Relaxed point defects in MgAl2O4 (Pnma)

Each is one defect in a periodic cell, named by the atoms that it adds and removes. Nearby atoms may have rearranged, and its site needn't be the most stable one. Unless it was free, the lattice is the bulk crystal's, which may come from another functional.

N in place of one O atom (Al32Mg16NO63, charge +1), loosely relaxed in r2SCAN:
112
Lattice="-8.6608 -5.5677 0 8.6608 -5.5677 0 0 -5.5677 9.9321" pbc="T T T"
O 1.03 -9.05 0.292
O -7.631 -6.263 0.29
O 1.027 -6.274 0.29
O 1.028 -3.47 0.291
O 3.569 -9.046 0.688
O -5.092 -6.267 0.688
O 3.566 -6.265 0.711
O 3.568 -3.48 0.712
Al -0.756 -9.051 1.042
Al -0.76 -6.265 1.033
Al 7.904 -6.261 1.043
Al -0.759 -3.48 1.032
Al 4.838 -7.652 1.15
Al -3.828 -4.873 1.15
Al -3.822 -7.659 1.151
Al 4.844 -4.874 1.173
Mg 2.136 -10.44 1.47
Mg -6.536 -7.65 1.496
Mg 2.125 -7.662 1.497
Mg 2.118 -4.872 1.514
O -2.591 -9.049 1.671
O -2.6 -6.261 1.666
O 6.071 -6.265 1.671
O -2.6 -3.484 1.664
O -0.327 -4.872 2.145
O -0.332 -10.44 2.169
O -0.36 -7.659 2.172
O -0.36 -2.087 2.172
O -4.612 -7.67 2.82
O 4.048 -7.643 2.819
O -4.646 -4.872 2.812
O 4.017 -4.872 2.822
O 1.758 -8.998 3.172
O -6.901 -6.316 3.171
O 1.727 -6.255 3.294
O 1.728 -3.49 3.293
Mg 6.438 -7.664 3.426
Mg -2.223 -7.646 3.425
Mg -2.256 -4.872 3.444
Mg -2.143 -10.44 3.47
Al 0.596 -10.442 3.765
Al -8.143 -7.661 3.803
Al 0.516 -7.652 3.804
Al 0.479 -4.873 3.795
Al -5.08 -9.058 3.934
Al 3.534 -9.018 3.887
Al -5.126 -6.295 3.887
Al 3.581 -6.255 3.933
O -0.667 -11.786 4.331
O -0.667 -9.095 4.331
O -0.816 -6.264 4.269
O -0.816 -3.481 4.269
O 5.287 -9.102 4.71
O -3.256 -9.036 4.674
O 5.404 -6.277 4.674
O -3.374 -6.211 4.712
O 2.985 -10.44 5.121
O -5.39 -7.678 5.24
O 3.27 -7.634 5.24
O -5.355 -10.441 5.256
N 1.423 -10.44 5.486
O 0.747 -13.288 5.677
O 0.746 -7.595 5.678
O 0.742 -4.872 5.659
Al -3.548 -10.441 5.978
Al 5.151 -10.439 6.045
Al 5.046 -7.665 5.989
Al -3.614 -7.649 5.989
Al 8.144 -9.071 6.125
Al -0.515 -6.241 6.126
Al -0.538 -11.954 6.153
Al -0.54 -8.929 6.153
Mg -6.473 -9.083 6.451
Mg 2.188 -6.23 6.452
Mg 2.231 -11.948 6.614
O -1.632 -10.442 6.586
Mg 2.23 -8.932 6.615
O -1.772 -13.266 6.656
O -1.771 -7.613 6.656
O -1.753 -4.873 6.675
O -3.984 -11.827 7.112
O 4.539 -11.81 7.086
O -3.984 -9.055 7.113
O 4.541 -9.07 7.087
O 0.29 -14.623 7.792
O 0.337 -11.831 7.753
O 0.337 -9.05 7.753
O 0.289 -6.258 7.794
O -6.076 -10.441 8.236
O 2.583 -13.236 8.265
O 2.587 -10.441 8.335
O 2.583 -7.643 8.265
Mg -2.146 -11.837 8.454
Mg -2.146 -9.044 8.455
Mg 6.568 -9.047 8.465
Mg -2.093 -6.266 8.465
Al -4.841 -11.832 8.763
Al 3.825 -11.821 8.802
Al 3.823 -9.06 8.801
Al -4.843 -9.048 8.762
Al 0.742 -13.235 8.916
Al -7.92 -10.44 8.912
Al 0.754 -10.44 8.909
Al 0.742 -7.647 8.917
O -3.568 -13.24 9.217
O -3.568 -10.44 9.222
O 5.103 -10.439 9.226
O -3.567 -7.642 9.216
O -1.043 -13.217 9.645
O -1.039 -10.441 9.626
O -1.043 -7.663 9.646
O 7.618 -10.441 9.66

N in place of one O atom (Al32Mg16NO63, atomic moments summing to 0.7 μB), loosely relaxed in r2SCAN:
112
Lattice="-8.6608 -5.5677 0 8.6608 -5.5677 0 0 -5.5677 9.9321" pbc="T T T"
O 1.048 -9.044 0.286
O -7.613 -6.266 0.288
O 1.049 -6.249 0.254
O 1.048 -3.492 0.255
O 3.567 -9.05 0.703
O -5.094 -6.265 0.704
O 3.573 -6.264 0.703
O 3.573 -3.481 0.704
Al -0.742 -9.048 1.028
Al -0.757 -6.265 1.024
Al 7.917 -6.263 1.027
Al -0.757 -3.479 1.024
Al -3.821 -7.654 1.163
Al 4.84 -7.66 1.162
Al -3.827 -4.872 1.16
Al 4.852 -4.873 1.159
Mg 2.122 -10.439 1.513
Mg -6.537 -7.655 1.511
Mg 2.124 -7.657 1.51
Mg 2.124 -4.872 1.489
O -2.581 -9.043 1.684
O -2.588 -6.263 1.679
O 6.079 -6.27 1.685
O -2.587 -3.482 1.68
O -0.304 -10.44 2.147
O -0.295 -7.651 2.138
O -0.304 -4.872 2.136
O -0.296 -2.093 2.139
O -4.647 -7.654 2.819
O 4.014 -7.658 2.818
O -4.65 -4.873 2.82
O 4.024 -4.872 2.815
O 1.74 -11.831 3.298
O 1.74 -9.049 3.298
O 1.744 -6.265 3.289
O 1.743 -3.48 3.289
Mg -2.213 -10.44 3.451
Mg -2.211 -7.656 3.455
Mg 6.45 -7.656 3.455
Mg -2.21 -4.872 3.455
Al 0.506 -10.44 3.806
Al -8.153 -7.658 3.803
Al 0.509 -7.654 3.803
Al 0.511 -4.872 3.799
Al -5.083 -9.05 3.936
Al 3.575 -9.049 3.943
Al -5.086 -6.264 3.945
Al 3.578 -6.263 3.935
O -0.769 -11.834 4.255
O -0.768 -9.045 4.254
O -0.764 -6.262 4.256
O -0.764 -3.482 4.256
O -3.292 -9.047 4.674
O 5.367 -9.05 4.674
O -3.292 -6.264 4.673
O 5.368 -6.266 4.674
O -5.371 -10.44 5.253
O 3.286 -10.441 5.269
O -5.37 -7.658 5.257
O 3.291 -7.655 5.255
O 0.759 -13.224 5.664
O 0.754 -10.44 5.671
O 0.76 -7.654 5.663
O 0.766 -4.872 5.662
Al -3.582 -10.441 5.989
Al 5.091 -10.441 5.989
Al -3.578 -7.658 5.988
Al 5.08 -7.656 5.989
Al -0.524 -11.835 6.11
Al 8.153 -9.05 6.119
Al -0.522 -9.044 6.11
Al -0.508 -6.261 6.119
Mg 2.185 -11.85 6.485
Mg -6.45 -9.049 6.481
Mg 2.187 -9.029 6.482
Mg 2.211 -6.262 6.481
O -1.748 -13.23 6.625
O -1.75 -10.44 6.621
O -1.745 -7.652 6.622
O -1.736 -4.872 6.631
O -4.014 -11.833 7.113
O 4.663 -11.831 7.115
O 4.654 -9.053 7.114
O -4.012 -9.049 7.113
O 0.304 -14.618 7.783
O 0.257 -11.847 7.779
O 0.256 -9.032 7.78
O 0.304 -6.261 7.782
N 2.635 -10.443 8.238
O 2.588 -13.252 8.25
O -6.073 -10.441 8.254
O 2.586 -7.63 8.253
Mg -2.125 -11.84 8.405
Mg 6.552 -9.054 8.426
Mg -2.124 -9.043 8.406
Mg -2.11 -6.26 8.423
Al 3.857 -11.852 8.778
Al -4.839 -11.829 8.772
Al -4.838 -9.054 8.772
Al 3.854 -9.03 8.78
Al 0.753 -13.228 8.898
Al -7.905 -10.44 8.904
Al 0.663 -10.439 8.871
Al 0.751 -7.65 8.9
O -3.556 -13.214 9.235
O -3.569 -10.442 9.23
O -3.556 -7.669 9.235
O 5.145 -10.44 9.25
O -1.04 -13.226 9.65
O -1.067 -10.44 9.648
O 7.638 -10.439 9.649
O -1.042 -7.653 9.651

N in place of one O atom (Al32Mg16NO63, charge +3, atomic moments summing to 1.5 μB), loosely relaxed in r2SCAN:
112
Lattice="-8.6608 -5.5677 0 8.6608 -5.5677 0 0 -5.5677 9.9321" pbc="T T T"
O 1.028 -9.048 0.297
O -7.633 -6.264 0.297
O 1.024 -6.27 0.28
O 1.025 -3.476 0.279
O 3.572 -9.046 0.703
O -5.089 -6.267 0.702
O 3.568 -6.255 0.703
O 3.568 -3.49 0.702
Al -0.767 -9.041 1.02
Al -0.754 -6.262 1.038
Al 7.894 -6.272 1.02
Al -0.754 -3.482 1.038
Al -3.817 -7.668 1.131
Al 4.844 -7.644 1.132
Al -3.825 -4.873 1.161
Al 4.851 -4.872 1.158
Mg 2.156 -10.44 1.427
Mg -6.544 -7.666 1.474
Mg 2.117 -7.648 1.474
Mg 2.128 -4.872 1.495
O -2.588 -9.044 1.651
O -2.603 -6.258 1.674
O 6.073 -6.269 1.651
O -2.603 -3.487 1.673
O -0.383 -10.44 2.126
O -0.36 -7.669 2.183
O -0.334 -4.872 2.157
O -0.359 -2.076 2.183
O -4.599 -7.704 2.795
O 4.062 -7.609 2.796
O 4.054 -4.872 2.822
O -4.694 -4.872 2.854
O 1.755 -9.029 3.23
O -6.906 -6.283 3.231
O 1.735 -6.26 3.29
O 1.734 -3.485 3.291
Mg -2.222 -10.44 3.45
Mg 6.434 -7.675 3.392
Mg -2.226 -7.638 3.392
Mg -2.214 -4.872 3.445
Al 0.505 -10.44 3.634
Al 3.58 -8.948 3.829
Al -8.14 -7.668 3.816
Al 0.521 -7.644 3.816
Al -5.08 -6.364 3.828
Al 0.498 -4.873 3.793
Al -5.077 -9.072 3.922
Al 3.584 -6.24 3.922
O -0.809 -6.281 4.286
O -0.808 -3.465 4.286
O -0.619 -11.739 4.37
O -0.617 -9.142 4.371
O 5.265 -9.122 4.708
O -3.239 -9.023 4.677
O 5.421 -6.289 4.677
O -3.396 -6.191 4.708
O -5.347 -10.44 5.242
O 2.878 -10.437 5.233
O -5.392 -7.667 5.219
O 3.268 -7.645 5.219
N 1.587 -10.444 5.426
O 0.764 -13.245 5.691
O 0.764 -7.636 5.691
O 0.758 -4.872 5.658
Al -3.558 -10.44 5.988
Al 5.037 -7.663 5.985
Al -3.623 -7.649 5.986
Al 5.22 -10.441 6.068
Al 8.161 -9.075 6.132
Al -0.5 -6.238 6.132
Al -0.636 -11.977 6.181
Al -0.636 -8.903 6.182
Mg -6.454 -9.118 6.454
Mg 2.207 -6.195 6.452
O -1.67 -10.441 6.618
O -1.794 -13.292 6.669
Mg 2.263 -12.085 6.725
Mg 2.264 -8.797 6.725
O -1.794 -7.588 6.669
O -1.733 -4.872 6.686
O -4.017 -11.831 7.106
O 4.494 -11.8 7.059
O 4.494 -9.08 7.058
O -4.017 -9.049 7.106
O 0.375 -11.805 7.699
O 0.375 -9.076 7.699
O 0.299 -14.613 7.789
O 0.299 -6.268 7.789
O -6.084 -10.44 8.243
O 2.584 -13.25 8.305
O 2.58 -10.44 8.305
O 2.584 -7.631 8.304
Mg -2.185 -11.83 8.497
Mg -2.185 -9.051 8.498
Mg 6.591 -9.044 8.473
Mg -2.07 -6.269 8.474
Al -4.853 -11.827 8.77
Al 3.838 -11.814 8.807
Al -4.853 -9.053 8.77
Al 3.838 -9.067 8.806
Al 0.74 -13.233 8.922
Al -7.922 -10.44 8.908
Al 0.751 -10.441 8.91
Al 0.741 -7.648 8.922
O -3.568 -13.243 9.206
O -3.578 -10.44 9.229
O 5.109 -10.44 9.205
O -3.568 -7.638 9.206
O -1.039 -13.202 9.635
O -1.04 -10.44 9.62
O 7.621 -10.441 9.64
O -1.039 -7.678 9.635

N in place of one O atom (Al32Mg16NO63, charge +2, atomic moments summing to 0.7 μB), loosely relaxed in r2SCAN:
112
Lattice="-8.6608 -5.5677 0 8.6608 -5.5677 0 0 -5.5677 9.9321" pbc="T T T"
O 1.028 -9.049 0.288
O -7.632 -6.264 0.289
O 1.025 -6.271 0.286
O 1.025 -3.474 0.286
O 3.571 -9.044 0.693
O -5.09 -6.269 0.693
O 3.568 -6.261 0.711
O 3.568 -3.484 0.711
Al -0.759 -9.046 1.03
Al -0.758 -6.265 1.037
Al 7.901 -6.266 1.03
Al -0.757 -3.48 1.037
Al -3.819 -7.664 1.143
Al 4.842 -7.649 1.143
Al -3.823 -4.872 1.154
Al 4.85 -4.872 1.173
Mg 2.151 -10.44 1.437
Mg -6.542 -7.655 1.484
Mg 2.118 -7.657 1.484
Mg 2.128 -4.872 1.509
O -2.586 -9.048 1.662
O -2.599 -6.261 1.667
O 6.075 -6.265 1.663
O -2.599 -3.484 1.666
O -0.354 -10.44 2.148
O -0.362 -7.665 2.179
O -0.333 -4.873 2.154
O -0.362 -2.08 2.179
O -4.596 -7.684 2.811
O 4.064 -7.628 2.811
O -4.655 -4.872 2.821
O 4.029 -4.872 2.823
O 1.762 -9.006 3.177
O -6.899 -6.308 3.178
O 1.729 -6.259 3.295
O 1.729 -3.487 3.295
Mg 6.427 -7.67 3.407
Mg -2.234 -7.642 3.406
Mg -2.24 -4.872 3.445
Mg -2.165 -10.44 3.473
Al 0.566 -10.441 3.69
Al -8.143 -7.662 3.809
Al 0.517 -7.652 3.809
Al 0.488 -4.873 3.795
Al -5.078 -9.062 3.928
Al 3.555 -8.991 3.851
Al -5.106 -6.321 3.852
Al 3.582 -6.25 3.928
O -0.812 -6.278 4.282
O -0.811 -3.468 4.282
O -0.638 -11.755 4.356
O -0.637 -9.127 4.357
O 5.271 -9.116 4.714
O -3.248 -9.029 4.679
O 5.412 -6.283 4.68
O -3.39 -6.196 4.714
O -5.353 -10.44 5.249
O 2.928 -10.441 5.153
O -5.393 -7.669 5.23
O 3.267 -7.644 5.23
N 1.52 -10.438 5.387
O 0.76 -13.242 5.685
O 0.759 -7.639 5.685
O 0.75 -4.873 5.659
Al -3.561 -10.44 5.985
Al 5.035 -7.667 5.989
Al -3.625 -7.646 5.988
Al 5.187 -10.44 6.063
Al 8.153 -9.072 6.129
Al -0.508 -6.242 6.129
Al -0.61 -11.97 6.174
Al -0.61 -8.912 6.175
Mg -6.462 -9.091 6.452
Mg 2.199 -6.221 6.452
O -1.662 -10.441 6.608
O -1.788 -13.283 6.665
Mg 2.261 -11.984 6.69
Mg 2.261 -8.896 6.69
O -1.788 -7.597 6.665
O -1.741 -4.873 6.681
O -4.005 -11.831 7.111
O 4.521 -11.805 7.081
O 4.521 -9.076 7.081
O -4.005 -9.05 7.11
O 0.355 -11.814 7.723
O 0.354 -9.066 7.725
O 0.299 -14.615 7.786
O 0.299 -6.266 7.786
O -6.08 -10.44 8.241
O 2.583 -13.237 8.282
O 2.583 -10.44 8.316
O 2.583 -7.644 8.282
Mg -2.171 -11.833 8.486
Mg -2.171 -9.047 8.486
Mg 6.576 -9.046 8.469
Mg -2.085 -6.267 8.47
Al -4.851 -11.831 8.766
Al 3.834 -11.818 8.811
Al 3.834 -9.063 8.811
Al -4.851 -9.049 8.766
Al 0.741 -13.231 8.916
Al -7.92 -10.44 8.906
Al 0.748 -10.44 8.913
Al 0.741 -7.649 8.917
O -3.568 -13.241 9.215
O -3.574 -10.44 9.225
O 5.106 -10.44 9.223
O -3.568 -7.639 9.215
O -1.041 -13.211 9.638
O -1.041 -10.441 9.627
O 7.62 -10.441 9.647
O -1.041 -7.67 9.639

N in place of one O atom (Al64Mg32NO127, charge -1), relaxed in r2SCAN:
224
Lattice="-8.6608 0 9.9321 -8.6608 0 -9.9321 -8.6608 -11.1354 0" pbc="T T T"
O -13.758 -6.267 -9.231
Al -9.415 -0.694 -8.91
Al -12.492 -4.87 -8.771
Mg -15.198 -7.659 -8.416
O -11.257 -3.478 -8.257
O -17.636 -10.439 -7.785
O -8.977 -2.087 -7.785
O -13.316 -7.658 -7.114
O -13.315 -4.877 -7.112
O -15.588 -9.048 -6.64
O -15.587 -6.266 -6.637
O -6.927 -0.695 -6.64
Mg -19.538 -10.439 -6.484
Mg -10.869 -4.873 -6.478
Mg -10.875 -2.087 -6.485
Al -16.821 -10.439 -6.123
Al -16.819 -7.658 -6.121
Al -8.157 -2.085 -6.122
Al -13.745 -9.051 -5.983
Al -13.747 -6.27 -5.986
Al -13.748 -3.483 -5.991
O -18.095 -9.044 -5.673
O -9.429 -3.479 -5.667
O -9.434 -0.7 -5.673
O -11.943 -9.046 -5.267
O -11.951 -6.265 -5.26
O -11.956 -3.486 -5.26
O -11.957 -0.699 -5.261
O -14.017 -10.44 -4.692
O -14.027 -7.661 -4.67
O -14.034 -4.877 -4.674
O -14.032 -2.092 -4.676
O -16.579 -10.44 -4.266
O -16.563 -7.66 -4.261
O -16.558 -4.878 -4.262
O -7.897 -4.866 -4.262
O -7.902 -2.084 -4.261
Al -20.901 -10.439 -3.943
Al -12.232 -10.439 -3.933
Al -12.229 -7.656 -3.94
Al -12.24 -4.874 -3.94
Al -12.241 -2.089 -3.943
Al -17.841 -9.046 -3.811
Al -17.832 -6.266 -3.806
Al -9.165 -6.261 -3.803
Al -9.172 -3.477 -3.806
Al -9.179 -0.698 -3.811
Mg -15.117 -9.1 -3.403
Mg -15.118 -6.293 -3.443
Mg -15.113 -3.491 -3.448
Mg -6.457 -3.451 -3.443
Mg -6.454 -0.646 -3.402
O -19.08 -10.439 -3.313
O -19.077 -7.645 -3.309
O -10.386 -7.646 -3.299
O -10.402 -4.872 -3.294
O -10.416 -2.098 -3.309
O -21.343 -9.046 -2.823
O -12.612 -9.035 -2.813
O -12.669 -6.261 -2.818
O -12.681 -3.481 -2.821
O -12.682 -0.697 -2.824
O -3.952 -0.709 -2.813
O -17.107 -9.024 -2.128
O -17.029 -6.257 -2.14
O -8.342 -6.264 -2.145
O -17.002 -3.48 -2.145
O -8.368 -3.487 -2.139
O -8.446 -0.72 -2.128
O -23.386 -10.44 -1.67
N -14.76 -10.44 -1.736
O -14.749 -7.611 -1.68
O -14.734 -4.862 -1.671
O -6.073 -4.882 -1.671
O -14.728 -2.086 -1.67
O -6.089 -2.133 -1.681
Mg -10.828 -9.051 -1.507
Mg -19.406 -9.049 -1.511
Mg -19.446 -6.26 -1.511
Mg -10.798 -6.271 -1.511
Mg -10.785 -3.483 -1.511
Mg -10.745 -0.694 -1.512
Mg -2.166 -0.692 -1.507
Al -13.547 -9.091 -1.184
Al -22.148 -9.048 -1.162
Al -13.504 -6.271 -1.159
Al -13.498 -3.479 -1.159
Al -4.843 -3.472 -1.16
Al -13.487 -0.695 -1.161
Al -4.886 -0.652 -1.183
Al -16.532 -10.44 -1.066
Al -16.582 -7.654 -1.022
Al -7.907 -7.658 -1.025
Al -16.572 -4.87 -1.022
Al -7.911 -4.874 -1.022
Al -16.568 -2.086 -1.025
Al -7.921 -2.09 -1.022
O -20.88 -10.439 -0.703
O -12.197 -10.44 -0.681
O -20.887 -7.655 -0.702
O -12.238 -7.647 -0.698
O -12.231 -4.868 -0.698
O -12.226 -2.088 -0.702
O -3.577 -2.096 -0.699
O -18.361 -10.439 -0.271
O -9.689 -10.44 -0.292
O -9.704 -7.661 -0.294
O -18.376 -7.636 -0.273
O -18.368 -4.86 -0.287
O -9.708 -4.884 -0.287
O -18.365 -2.083 -0.294
O -9.715 -2.108 -0.273
O -16.298 -9.022 0.309
O -7.617 -9.047 0.294
O -16.291 -6.252 0.298
O -7.623 -6.268 0.294
O -16.284 -3.476 0.294
O -7.63 -3.491 0.298
O -16.278 -0.697 0.294
O -7.638 -0.722 0.308
O -22.414 -9.048 0.697
O -13.753 -9.041 0.709
O -13.764 -6.257 0.705
O -13.759 -3.476 0.702
O -5.104 -3.487 0.704
O -13.753 -0.695 0.697
O -5.092 -0.702 0.709
Al -18.072 -9.048 1.029
Al -9.415 -9.049 1.022
Al -18.082 -6.26 1.03
Al -9.419 -6.268 1.025
Al -18.08 -3.475 1.024
Al -9.421 -3.483 1.03
Al -9.411 -0.695 1.029
Al -21.142 -10.439 1.159
Al -12.486 -10.439 1.153
Al -21.147 -7.657 1.16
Al -12.494 -7.661 1.151
Al -12.492 -4.874 1.161
Al -12.486 -2.086 1.161
Al -3.833 -2.082 1.151
Mg -15.194 -10.44 1.446
Mg -23.853 -10.44 1.516
Mg -15.199 -7.659 1.506
Mg -15.2 -4.871 1.512
Mg -6.539 -4.873 1.512
Mg -15.198 -2.085 1.515
Mg -6.538 -2.085 1.505
O -19.915 -9.045 1.678
O -11.249 -9.046 1.68
O -19.921 -6.259 1.68
O -11.257 -6.265 1.675
O -11.26 -3.485 1.68
O -11.254 -0.698 1.678
O -2.588 -0.698 1.68
O -8.977 -7.657 2.147
O -17.643 -10.439 2.159
O -17.652 -7.649 2.161
O -17.645 -4.867 2.151
O -8.984 -4.876 2.151
O -8.992 -2.094 2.16
O -21.975 -10.439 2.811
O -13.298 -10.439 2.82
O -13.307 -7.65 2.819
O -13.315 -4.866 2.821
O -13.317 -2.085 2.818
O -4.646 -2.094 2.819
O -15.581 -9.043 3.295
O -15.587 -6.26 3.293
O -15.587 -3.477 3.295
O -6.926 -3.484 3.293
O -6.92 -0.7 3.295
Mg -10.875 -7.657 3.447
Mg -19.519 -10.44 3.459
Mg -19.522 -7.659 3.454
Mg -10.869 -4.871 3.454
Mg -10.861 -2.085 3.454
Al -16.805 -10.439 3.806
Al -16.815 -7.656 3.811
Al -16.819 -4.869 3.81
Al -8.158 -4.875 3.81
Al -8.154 -2.087 3.81
Al -13.746 -9.047 3.934
Al -13.748 -6.26 3.941
Al -13.747 -3.473 3.947
Al -13.745 -0.692 3.948
Al -5.085 -0.697 3.934
O -18.079 -9.047 4.272
O -18.085 -6.259 4.27
O -9.429 -6.264 4.265
O -9.424 -3.484 4.27
O -9.417 -0.697 4.272
O -11.957 -9.044 4.671
O -11.956 -6.258 4.673
O -11.951 -3.479 4.672
O -11.943 -0.698 4.664
O -14.03 -10.439 5.254
O -14.032 -7.651 5.256
O -14.034 -4.866 5.259
O -14.027 -2.082 5.262
O -16.545 -10.439 5.668
O -16.55 -7.65 5.669
O -7.889 -2.093 5.668
Al -12.241 -7.654 5.989
Al -12.24 -4.87 5.992
Al -12.229 -2.088 5.992
Al -17.823 -9.047 6.13
Al -9.164 -3.482 6.129
Al -9.161 -0.696 6.129
Mg -15.111 -9.045 6.48
Mg -15.114 -6.253 6.484
Mg -6.45 -0.699 6.48
O -19.042 -10.44 6.63
O -10.402 -4.872 6.638
O -10.385 -2.098 6.633
O -12.681 -6.262 7.112
O -12.669 -3.483 7.114
O -16.992 -9.047 7.782
O -8.332 -0.697 7.782
O -14.728 -7.657 8.262
Mg -10.798 -3.473 8.42
Al -13.498 -6.264 8.773
Al -16.566 -10.44 8.906
O -12.232 -4.875 9.234
